Relaxed structures from a DFT study of interstitial vanadium (V, which isn't a vacancy) in Si (Fd-3m)

They can include metastable forms and reference structures, such as a clean host or a free molecule. Learned potentials proposed many of the starting structures, and made any amorphous part.

A periodic cell (Si256V, charge +2, net moment 3 μB), relaxed in HSE06:
257
Lattice="-10.8781 10.8781 10.8781 10.8781 -10.8781 10.8781 10.8781 10.8781 -10.8781" pbc="T T T"
Si 9.502 6.791 -6.784
Si 6.79 9.503 -6.783
Si 8.148 8.148 -5.429
Si 6.789 6.79 -4.07
Si 12.225 6.779 -4.06
Si 9.502 9.503 -4.071
Si 6.779 12.225 -4.06
Si 10.879 2.718 -2.72
Si 8.16 5.437 -2.718
Si 13.602 5.429 -2.71
Si 5.437 8.161 -2.718
Si 10.88 8.159 -2.711
Si 2.718 10.879 -2.72
Si 8.159 10.88 -2.711
Si 5.429 13.603 -2.71
Si 9.519 1.359 -1.36
Si 14.953 1.363 -1.361
Si 6.801 4.078 -1.358
Si 12.234 4.076 -1.356
Si 4.077 6.802 -1.358
Si 9.515 6.798 -1.356
Si 1.359 9.519 -1.36
Si 6.797 9.516 -1.356
Si 4.075 12.235 -1.356
Si 1.362 14.954 -1.361
Si 2.779 2.779 -0.06
Si 5.448 0.002 0
Si 10.878 0 -0.001
Si 16.308 -0.002 0
Si 8.162 2.72 -0.001
Si 13.595 2.718 0.002
Si 0.002 5.448 0
Si 5.449 5.449 -0.005
Si 10.879 5.439 0.001
Si 2.72 8.163 -0.001
Si 8.16 8.161 0.002
Si 0 10.878 -0.001
Si 5.439 10.879 0.001
Si 2.717 13.595 0.002
Si 1.428 1.429 1.291
Si 17.668 1.375 1.344
Si 1.375 17.669 1.344
Si 9.521 -1.36 1.36
Si 14.949 -1.359 1.36
Si 6.806 1.359 1.36
Si 12.235 1.36 1.36
Si 4.098 4.099 1.372
Si 9.519 4.08 1.36
Si 14.953 4.081 1.357
Si 1.359 6.806 1.36
Si 6.802 6.803 1.363
Si 12.237 6.798 1.36
Si -1.36 9.521 1.36
Si 4.079 9.519 1.36
Si 9.518 9.518 1.362
Si 1.359 12.235 1.36
Si 6.798 12.237 1.36
Si -1.36 14.95 1.36
Si 4.08 14.954 1.357
Si 5.448 -2.719 2.722
Si 10.878 -2.72 2.719
Si 16.308 -2.719 2.717
V 0 0 2.719
Si 2.755 0 2.719
Si 8.164 0 2.719
Si 13.591 0 2.719
Si 19 0 2.72
Si 5.448 2.719 2.717
Si 10.878 2.72 2.719
Si 16.308 2.719 2.722
Si -0.001 2.756 2.72
Si -2.72 5.448 2.722
Si 2.719 5.448 2.717
Si 8.159 5.439 2.718
Si 13.596 5.439 2.72
Si 0 8.164 2.719
Si 5.438 8.16 2.719
Si 10.878 8.158 2.719
Si -2.721 10.878 2.719
Si 2.72 10.878 2.719
Si 8.157 10.878 2.719
Si -0.001 13.592 2.719
Si 5.438 13.597 2.72
Si 2.719 16.308 2.722
Si 0 19.001 2.719
Si 9.519 -4.08 4.079
Si 14.953 -4.081 4.082
Si 1.428 -1.428 4.148
Si 6.806 -1.359 4.079
Si 12.235 -1.36 4.079
Si -1.429 1.429 4.148
Si 4.087 1.375 4.095
Si 9.521 1.36 4.079
Si 14.949 1.359 4.078
Si 1.375 4.088 4.095
Si 6.802 4.081 4.082
Si 12.237 4.08 4.079
Si -1.36 6.806 4.078
Si 4.08 6.802 4.082
Si 9.518 6.798 4.079
Si -4.08 9.519 4.079
Si 1.359 9.521 4.079
Si 6.798 9.519 4.079
Si -1.36 12.235 4.079
Si 4.079 12.237 4.079
Si -4.081 14.954 4.082
Si 1.359 14.95 4.078
Si 10.879 -5.439 5.438
Si 8.162 -2.72 5.44
Si 13.595 -2.717 5.437
Si 5.448 -0.002 5.439
Si 10.878 0 5.44
Si 16.308 0.002 5.439
Si 2.729 2.73 5.449
Si 8.16 2.718 5.437
Si 13.593 2.72 5.44
Si -0.003 5.448 5.439
Si 5.44 5.441 5.437
Si 10.877 5.439 5.438
Si -2.721 8.162 5.44
Si 2.717 8.161 5.437
Si 8.157 8.158 5.435
Si -5.44 10.879 5.438
Si 0 10.878 5.44
Si 5.439 10.877 5.438
Si -2.718 13.596 5.437
Si 2.72 13.594 5.44
Si 0.002 16.308 5.438
Si 2.779 -2.779 5.499
Si -0.001 0 5.475
Si -2.78 2.779 5.499
Si 6.801 -4.078 6.797
Si 12.234 -4.075 6.795
Si 9.519 -1.359 6.799
Si 14.953 -1.363 6.8
Si 4.098 -1.347 6.818
Si 1.375 1.375 6.807
Si 6.802 1.363 6.8
Si 12.237 1.359 6.799
Si -1.348 4.099 6.818
Si 4.088 4.089 6.808
Si 9.521 4.076 6.795
Si 14.954 4.078 6.797
Si -4.078 6.802 6.797
Si 1.362 6.802 6.8
Si 6.8 6.8 6.796
Si 12.24 6.798 6.795
Si -1.36 9.519 6.799
Si 4.075 9.522 6.795
Si 9.519 9.519 6.791
Si -4.076 12.235 6.795
Si 1.359 12.237 6.799
Si 6.797 12.241 6.795
Si -1.363 14.954 6.8
Si 4.077 14.955 6.797
Si 13.602 -5.429 8.149
Si 8.153 5.429 8.148
Si 5.429 8.153 8.149
Si 10.875 8.159 8.149
Si 8.159 10.876 8.15
Si -5.43 13.603 8.149
Si 8.16 -5.437 8.157
Si 5.449 -2.725 8.168
Si 10.879 -2.718 8.159
Si 2.719 -0.002 8.168
Si 8.159 -0.001 8.158
Si -0.003 2.719 8.168
Si 5.44 2.717 8.16
Si 10.877 2.718 8.159
Si -2.725 5.449 8.169
Si 2.717 5.441 8.16
Si 13.595 5.437 8.157
Si -5.438 8.161 8.157
Si -0.001 8.16 8.158
Si -2.719 10.879 8.159
Si 2.718 10.877 8.159
Si 5.437 13.595 8.157
Si 9.502 -9.503 9.51
Si 6.789 -6.79 9.509
Si 12.225 -6.779 9.499
Si 4.077 -4.078 9.521
Si 9.515 -4.076 9.517
Si 1.359 -1.359 9.526
Si 6.802 -1.357 9.522
Si -1.36 1.359 9.526
Si 4.08 1.363 9.522
Si 9.518 1.359 9.518
Si -4.078 4.078 9.521
Si 1.362 4.081 9.522
Si 6.8 4.076 9.52
Si -6.79 6.79 9.509
Si -1.357 6.803 9.522
Si 4.076 6.8 9.52
Si 9.53 6.779 9.499
Si -9.503 9.503 9.51
Si -4.076 9.516 9.517
Si 1.359 9.519 9.518
Si 6.779 9.531 9.499
Si -6.78 12.225 9.499
Si 8.099 8.099 10.819
Si 8.148 -8.148 10.868
Si 5.437 -5.437 10.88
Si 2.72 -2.72 10.882
Si 8.16 -2.717 10.88
Si 0 0 10.884
Si 5.438 -0.001 10.879
Si -2.721 2.72 10.882
Si 2.717 2.718 10.88
Si 8.157 2.716 10.877
Si -5.438 5.437 10.88
Si -0.001 5.439 10.879
Si 5.429 5.429 10.873
Si 10.876 5.43 10.878
Si -8.149 8.148 10.868
Si -2.718 8.161 10.88
Si 2.715 8.158 10.877
Si 9.502 -6.791 12.222
Si 6.797 -4.076 12.235
Si 4.079 -1.359 12.238
Si 1.359 1.36 12.24
Si 6.798 1.359 12.238
Si -1.36 4.08 12.238
Si 4.075 4.076 12.241
Si -4.076 6.798 12.235
Si 1.359 6.798 12.238
Si 9.449 9.45 12.169
Si -6.791 9.503 12.222
Si 6.779 6.779 12.25
Si 5.439 -2.718 13.599
Si 2.72 0 13.598
Si -0.001 2.72 13.598
Si 5.439 2.718 13.597
Si -2.719 5.439 13.599
Si 2.718 5.439 13.597
Si 8.159 5.43 13.595
Si 6.779 -6.779 14.945
Si -6.78 6.779 14.945
Si 4.075 -4.075 14.954
Si 1.359 -1.36 14.955
Si -1.36 1.36 14.955
Si 4.079 1.359 14.957
Si -4.076 4.076 14.954
Si 1.359 4.08 14.957
Si 5.429 -5.429 16.322
Si 2.717 -2.717 16.315
Si 0 0 16.311
Si -2.718 2.718 16.315
Si 2.72 2.72 16.313
Si -5.43 5.429 16.322
Si 5.437 5.437 16.315
Si 4.08 -1.363 17.673
Si 1.359 1.359 17.669
Si -1.363 4.081 17.673
Si 4.077 4.078 17.674
Si 2.719 0.002 19.028
Si 0.002 2.719 19.028
Si -0.001 0 21.72

A periodic cell (Si256V, charge +1, net moment 2 μB), relaxed in r2SCAN:
257
Lattice="-10.8885 10.8885 10.8885 10.8885 -10.8885 10.8885 10.8885 10.8885 -10.8885" pbc="T T T"
Si 10.881 8.171 -8.159
Si 8.17 10.881 -8.159
Si 9.519 6.811 -6.797
Si 6.81 9.519 -6.797
Si 5.442 5.442 -5.444
Si 13.648 8.12 -5.398
Si 8.158 8.158 -5.436
Si 10.881 10.881 -5.449
Si 8.119 13.648 -5.398
Si 9.524 4.082 -4.083
Si 6.798 6.798 -4.076
Si 12.236 6.788 -4.065
Si 4.082 9.524 -4.083
Si 9.519 9.519 -4.089
Si 6.787 12.236 -4.066
Si 5.445 2.724 -2.723
Si 10.888 2.722 -2.723
Si 2.723 5.445 -2.723
Si 8.165 5.442 -2.72
Si 13.612 5.435 -2.713
Si 5.442 8.166 -2.72
Si 10.886 8.169 -2.718
Si 2.722 10.889 -2.723
Si 8.169 10.886 -2.719
Si 5.435 13.613 -2.713
Si 9.527 1.361 -1.362
Si 14.972 1.363 -1.359
Si 6.805 4.081 -1.359
Si 12.247 4.078 -1.356
Si 4.08 6.806 -1.359
Si 9.524 6.805 -1.36
Si 1.361 9.528 -1.362
Si 6.805 9.524 -1.36
Si 4.078 12.248 -1.356
Si 1.362 14.972 -1.36
Si 10.888 0.001 0
Si 16.332 0.002 0.005
Si 2.743 2.744 -0.022
Si 8.167 2.722 0.001
Si 13.61 2.719 0.003
Si 5.445 5.445 -0.002
Si 10.888 5.445 0
Si 2.721 8.168 0
Si 8.164 8.165 0.002
Si 0 10.889 0
Si 5.444 10.889 0
Si 10.886 10.887 0.002
Si 2.718 13.61 0.003
Si 0.001 16.332 0.005
Si 1.388 1.391 1.332
Si 9.528 -1.361 1.361
Si 14.969 -1.36 1.362
Si 6.807 1.36 1.362
Si 12.248 1.359 1.363
Si 17.704 1.365 1.357
Si 4.089 4.09 1.373
Si 9.527 4.084 1.361
Si 14.972 4.082 1.359
Si 1.359 6.808 1.362
Si 6.804 6.804 1.364
Si 12.249 6.805 1.361
Si -1.361 9.529 1.361
Si 4.083 9.528 1.361
Si 9.525 9.526 1.362
Si 1.359 12.249 1.363
Si 6.804 12.25 1.361
Si -1.36 14.97 1.362
Si 4.081 14.973 1.359
Si 1.364 17.705 1.357
Si 10.888 -2.722 2.721
Si 16.328 -2.719 2.724
V 0.006 0.007 2.715
Si 2.778 -0.015 2.737
Si 8.169 0 2.722
Si 13.608 -0.002 2.724
Si 5.451 2.724 2.724
Si 10.888 2.722 2.721
Si 16.332 2.717 2.72
Si -0.015 2.781 2.737
Si 8.168 5.445 2.722
Si 13.611 5.443 2.721
Si 2.723 5.452 2.724
Si -0.001 8.17 2.722
Si 5.445 8.168 2.722
Si 10.889 8.166 2.722
Si -2.723 10.889 2.721
Si 2.722 10.889 2.721
Si 8.166 10.889 2.722
Si -0.002 13.608 2.724
Si 5.442 13.612 2.721
Si -2.719 16.329 2.724
Si 2.716 16.332 2.72
Si 9.527 -4.082 4.082
Si 14.97 -4.083 4.086
Si 1.444 -1.404 4.126
Si 6.807 -1.36 4.082
Si 12.248 -1.363 4.085
Si -1.403 1.445 4.125
Si 4.091 1.377 4.098
Si 9.528 1.362 4.083
Si 14.969 1.36 4.082
Si 1.376 4.093 4.098
Si 6.809 4.086 4.086
Si 12.25 4.082 4.081
Si -1.36 6.807 4.082
Si 4.085 6.81 4.086
Si 9.528 6.806 4.083
Si -4.083 9.528 4.082
Si 1.361 9.529 4.083
Si 6.806 9.529 4.083
Si -1.363 12.248 4.085
Si 4.082 12.25 4.081
Si -4.084 14.971 4.086
Si 1.359 14.97 4.082
Si 10.888 -5.443 5.442
Si 8.167 -2.721 5.443
Si 13.608 -2.724 5.446
Si 5.45 0.002 5.445
Si 10.888 0.001 5.444
Si 16.329 -0.002 5.441
Si 8.168 2.721 5.444
Si 13.609 2.721 5.443
Si 5.446 5.446 5.443
Si 10.888 5.442 5.441
Si 0.002 5.451 5.446
Si -2.722 8.167 5.443
Si 2.721 8.169 5.445
Si 8.167 8.168 5.443
Si -5.444 10.888 5.442
Si 0 10.889 5.444
Si 5.442 10.889 5.442
Si -2.724 13.609 5.446
Si 2.721 13.61 5.443
Si -0.002 16.329 5.441
Si 2.73 2.731 5.452
Si 6.806 -4.081 6.803
Si 12.246 -4.084 6.806
Si 9.527 -1.359 6.804
Si 4.094 -1.35 6.817
Si 1.364 1.365 6.794
Si 6.809 1.363 6.809
Si 12.249 1.361 6.806
Si -1.351 4.095 6.817
Si 4.089 4.09 6.812
Si 9.53 4.081 6.803
Si 14.97 4.081 6.804
Si -4.082 6.807 6.803
Si 1.362 6.81 6.809
Si 6.807 6.807 6.804
Si 12.251 6.802 6.801
Si -1.36 9.528 6.804
Si 4.081 9.531 6.804
Si 9.528 9.529 6.803
Si -4.085 12.247 6.806
Si 1.361 12.25 6.806
Si 6.801 12.251 6.801
Si 4.081 14.97 6.804
Si 8.167 -5.442 8.164
Si 5.449 -2.724 8.172
Si 10.888 -2.72 8.165
Si 2.716 0.002 8.167
Si 8.168 0 8.168
Si 0.001 2.717 8.167
Si 5.445 2.722 8.168
Si 10.889 2.723 8.168
Si -2.725 5.449 8.172
Si 2.721 5.446 8.168
Si 8.163 5.439 8.161
Si 13.61 5.442 8.164
Si -5.443 8.167 8.164
Si 0 8.169 8.168
Si 5.439 8.164 8.161
Si 10.89 8.165 8.159
Si -2.721 10.888 8.166
Si 2.723 10.889 8.168
Si 8.165 10.891 8.16
Si 5.442 13.61 8.164
Si 9.512 -9.511 9.518
Si 6.798 -6.798 9.521
Si 12.237 -6.799 9.521
Si 4.081 -4.082 9.529
Si 9.524 -4.078 9.525
Si 1.359 -1.36 9.529
Si 6.806 -1.358 9.529
Si -1.36 1.36 9.529
Si 4.081 1.363 9.526
Si 9.529 1.362 9.528
Si -4.082 4.081 9.529
Si 1.362 4.082 9.527
Si 6.806 4.082 9.529
Si -6.799 6.799 9.521
Si -1.359 6.807 9.529
Si 4.081 6.807 9.529
Si 9.538 6.793 9.516
Si -9.512 9.512 9.518
Si -4.079 9.525 9.525
Si 1.361 9.529 9.529
Si 6.793 9.538 9.516
Si -6.8 12.238 9.521
Si 10.874 10.874 10.83
Si 8.158 -8.157 10.879
Si 5.442 -5.442 10.889
Si 10.886 -5.437 10.886
Si 2.721 -2.721 10.889
Si 8.166 -2.72 10.89
Si 5.442 0.001 10.887
Si -2.722 2.721 10.889
Si 2.718 2.719 10.889
Si 8.167 2.721 10.889
Si -5.443 5.443 10.889
Si 0 5.443 10.888
Si 5.435 5.435 10.886
Si 8.119 8.12 10.851
Si -8.158 8.158 10.879
Si -2.721 8.166 10.89
Si 2.721 8.167 10.889
Si -5.438 10.887 10.887
Si 9.512 -6.796 12.234
Si 6.801 -4.079 12.248
Si 4.081 -1.359 12.249
Si 6.804 1.361 12.249
Si -1.36 4.082 12.249
Si -4.079 6.802 12.248
Si 1.361 6.805 12.249
Si -6.797 9.513 12.234
Si 9.485 9.486 12.165
Si 1.359 1.359 12.25
Si 4.078 4.078 12.251
Si 6.787 6.787 12.263
Si 8.165 -5.437 13.608
Si 5.442 -2.719 13.61
Si 2.722 0.001 13.61
Si 0 2.722 13.61
Si 5.444 2.723 13.61
Si -2.72 5.443 13.61
Si 2.722 5.445 13.61
Si -5.438 8.165 13.608
Si 6.793 -6.794 14.961
Si 4.081 -4.081 14.969
Si 1.361 -1.361 14.97
Si -1.361 1.362 14.97
Si 4.083 1.361 14.971
Si -4.082 4.081 14.969
Si 1.361 4.084 14.971
Si -6.794 6.793 14.961
Si 5.439 -5.439 16.335
Si 2.72 -2.722 16.33
Si -0.001 0 16.33
Si -2.723 2.721 16.331
Si 2.721 2.722 16.332
Si -5.44 5.439 16.335
Si 4.085 -1.364 17.689
Si 1.359 1.36 17.691
Si -1.364 4.086 17.689
Si 4.08 4.081 17.693
Si 2.723 -0.002 19.047
Si -0.002 2.724 19.047

A periodic cell (Si256V, charge +1, net moment 2 μB), relaxed in HSE06:
257
Lattice="-10.8781 10.8781 10.8781 10.8781 -10.8781 10.8781 10.8781 10.8781 -10.8781" pbc="T T T"
Si 10.872 8.165 -8.153
Si 8.164 10.872 -8.153
Si 9.511 6.805 -6.792
Si 6.804 9.511 -6.792
Si 5.437 5.437 -5.439
Si 13.638 8.107 -5.387
Si 8.151 8.152 -5.432
Si 10.872 10.872 -5.445
Si 8.106 13.639 -5.387
Si 9.515 4.079 -4.08
Si 6.792 6.793 -4.073
Si 12.225 6.779 -4.059
Si 4.078 9.516 -4.08
Si 9.511 9.511 -4.085
Si 6.778 12.225 -4.059
Si 5.44 2.721 -2.721
Si 10.878 2.72 -2.72
Si 2.721 5.441 -2.721
Si 8.158 5.437 -2.718
Si 13.6 5.429 -2.709
Si 5.437 8.158 -2.718
Si 10.876 8.162 -2.716
Si 2.72 10.878 -2.72
Si 8.162 10.877 -2.716
Si 5.428 13.601 -2.709
Si 9.518 1.36 -1.361
Si 14.958 1.361 -1.358
Si 6.799 4.077 -1.358
Si 12.236 4.074 -1.354
Si 4.077 6.799 -1.358
Si 9.515 6.799 -1.359
Si 1.36 9.519 -1.361
Si 6.799 9.516 -1.359
Si 4.073 12.236 -1.354
Si 1.361 14.958 -1.358
Si 10.878 0.001 0
Si 16.316 0.001 0.005
Si 2.743 2.744 -0.024
Si 8.16 2.719 0
Si 13.597 2.716 0.004
Si 5.44 5.441 -0.002
Si 10.878 5.44 -0.001
Si 2.719 8.16 0
Si 8.157 8.157 0.002
Si 0.001 10.878 0
Si 5.439 10.878 -0.001
Si 10.876 10.876 0.002
Si 2.715 13.597 0.004
Si 0.001 16.317 0.005
Si 1.389 1.39 1.33
Si 9.52 -1.359 1.359
Si 14.955 -1.359 1.361
Si 6.802 1.359 1.361
Si 12.237 1.358 1.362
Si 17.687 1.363 1.357
Si 4.086 4.086 1.372
Si 9.518 4.08 1.359
Si 14.958 4.078 1.358
Si 1.358 6.803 1.361
Si 6.798 6.798 1.362
Si 12.238 6.798 1.359
Si -1.36 9.52 1.359
Si 4.08 9.519 1.359
Si 9.516 9.517 1.361
Si 1.357 12.237 1.362
Si 6.798 12.238 1.359
Si -1.359 14.955 1.361
Si 4.077 14.958 1.358
Si 1.362 17.687 1.357
Si 10.878 -2.72 2.719
Si 16.313 -2.716 2.721
V 0.014 0.014 2.705
Si 2.781 -0.018 2.737
Si 8.161 0 2.72
Si 13.595 -0.002 2.721
Si 5.447 2.722 2.721
Si 10.878 2.72 2.719
Si 16.316 2.715 2.718
Si -0.018 2.782 2.737
Si 2.721 5.448 2.721
Si 8.16 5.44 2.719
Si 13.598 5.438 2.719
Si -0.001 8.162 2.72
Si 5.44 8.161 2.719
Si 10.879 8.159 2.719
Si -2.72 10.879 2.719
Si 2.719 10.878 2.718
Si 8.158 10.879 2.719
Si -0.002 13.595 2.721
Si 5.437 13.599 2.719
Si -2.717 16.314 2.721
Si 2.714 16.317 2.718
Si 9.518 -4.078 4.078
Si 14.956 -4.079 4.082
Si 1.45 -1.407 4.126
Si 6.801 -1.359 4.078
Si 12.236 -1.361 4.081
Si 4.09 1.376 4.095
Si 9.52 1.36 4.079
Si 14.955 1.359 4.078
Si -1.407 1.451 4.126
Si 1.375 4.091 4.095
Si 6.804 4.082 4.082
Si 12.238 4.078 4.077
Si -1.359 6.802 4.078
Si 4.082 6.804 4.082
Si 9.52 6.8 4.079
Si -4.079 9.519 4.078
Si 1.36 9.52 4.079
Si 6.799 9.52 4.079
Si -1.362 12.237 4.081
Si 4.078 12.238 4.077
Si -4.079 14.957 4.082
Si 1.358 14.955 4.078
Si 10.878 -5.438 5.437
Si 8.16 -2.719 5.438
Si 13.595 -2.721 5.441
Si 5.446 0.002 5.441
Si 10.878 0.001 5.439
Si 16.313 -0.002 5.436
Si 2.727 2.727 5.447
Si 8.16 2.718 5.439
Si 13.596 2.719 5.439
Si 0.001 5.446 5.441
Si 5.44 5.441 5.438
Si 10.878 5.437 5.436
Si -2.719 8.16 5.438
Si 2.717 8.161 5.439
Si 8.159 8.159 5.438
Si -5.438 10.878 5.437
Si 0.001 10.879 5.439
Si 5.437 10.878 5.436
Si -2.722 13.596 5.441
Si 2.719 13.597 5.439
Si -0.002 16.314 5.436
Si 6.8 -4.078 6.797
Si 12.235 -4.08 6.8
Si 9.518 -1.358 6.798
Si 4.091 -1.35 6.812
Si 1.362 1.363 6.788
Si 6.803 1.361 6.802
Si 12.238 1.36 6.8
Si -1.35 4.092 6.812
Si 4.085 4.085 6.805
Si 9.521 4.076 6.796
Si 14.955 4.078 6.798
Si -4.078 6.8 6.797
Si 1.36 6.804 6.803
Si 6.8 6.8 6.797
Si 12.239 6.795 6.794
Si -1.359 9.519 6.798
Si 4.076 9.521 6.796
Si 9.519 9.519 6.796
Si -4.08 12.235 6.8
Si 1.36 12.238 6.8
Si 6.795 12.239 6.794
Si 4.078 14.956 6.798
Si 8.159 -5.437 8.157
Si 5.445 -2.722 8.165
Si 10.878 -2.717 8.157
Si 2.714 0.001 8.159
Si 8.161 0 8.161
Si 0.001 2.715 8.159
Si 5.44 2.718 8.16
Si 10.878 2.72 8.16
Si -2.722 5.445 8.165
Si 2.718 5.441 8.16
Si 8.156 5.433 8.152
Si 13.596 5.438 8.157
Si -5.438 8.16 8.157
Si 0 8.162 8.161
Si 5.432 8.156 8.152
Si 10.879 8.157 8.151
Si -2.718 10.878 8.157
Si 2.72 10.879 8.16
Si 8.157 10.88 8.151
Si 5.437 13.597 8.157
Si 9.503 -9.502 9.507
Si 6.792 -6.793 9.512
Si 12.225 -6.792 9.511
Si 4.078 -4.078 9.52
Si 9.515 -4.074 9.516
Si 1.358 -1.359 9.521
Si 6.801 -1.357 9.521
Si -1.359 1.359 9.521
Si 4.077 1.361 9.517
Si 9.52 1.36 9.519
Si -4.079 4.078 9.52
Si 1.361 4.078 9.517
Si 6.799 4.077 9.52
Si -6.793 6.793 9.512
Si -1.357 6.801 9.521
Si 4.077 6.8 9.52
Si 9.528 6.785 9.506
Si -9.503 9.503 9.507
Si -4.074 9.516 9.516
Si 1.36 9.52 9.519
Si 6.785 9.528 9.506
Si -6.792 12.226 9.511
Si 8.106 8.107 10.837
Si 10.86 10.861 10.816
Si 8.151 -8.151 10.871
Si 5.437 -5.437 10.879
Si 10.876 -5.431 10.876
Si 2.719 -2.719 10.879
Si 8.158 -2.717 10.88
Si 5.437 0.001 10.877
Si -2.719 2.719 10.879
Si 2.715 2.716 10.878
Si 8.159 2.719 10.879
Si -5.438 5.438 10.879
Si 0 5.438 10.877
Si 5.428 5.429 10.875
Si -8.151 8.151 10.871
Si -2.718 8.159 10.88
Si 2.718 8.159 10.879
Si -5.431 10.876 10.876
Si 9.471 9.472 12.147
Si 9.502 -6.787 12.222
Si 6.795 -4.075 12.237
Si 4.078 -1.358 12.237
Si 1.357 1.358 12.239
Si 6.798 1.36 12.238
Si -1.358 4.078 12.237
Si 4.073 4.074 12.239
Si -4.075 6.795 12.237
Si 1.36 6.798 12.238
Si -6.788 9.503 12.222
Si 6.778 6.779 12.251
Si 8.156 -5.432 13.596
Si 5.437 -2.717 13.598
Si 2.719 0.001 13.597
Si 0.001 2.72 13.597
Si 5.439 2.72 13.597
Si -2.717 5.437 13.598
Si 2.72 5.44 13.597
Si -5.432 8.157 13.596
Si 6.785 -6.786 14.947
Si -6.787 6.785 14.947
Si 4.076 -4.077 14.955
Si 1.36 -1.359 14.956
Si -1.36 1.36 14.956
Si 4.08 1.36 14.957
Si -4.077 4.076 14.955
Si 1.36 4.08 14.957
Si 5.432 -5.433 16.32
Si 2.717 -2.719 16.315
Si -0.001 0 16.314
Si -2.72 2.718 16.315
Si 2.719 2.719 16.316
Si -5.433 5.433 16.32
Si 4.082 -1.362 17.672
Si 1.358 1.359 17.673
Si -1.363 4.082 17.672
Si 4.077 4.077 17.677
Si 2.721 -0.002 19.028
Si -0.002 2.722 19.028
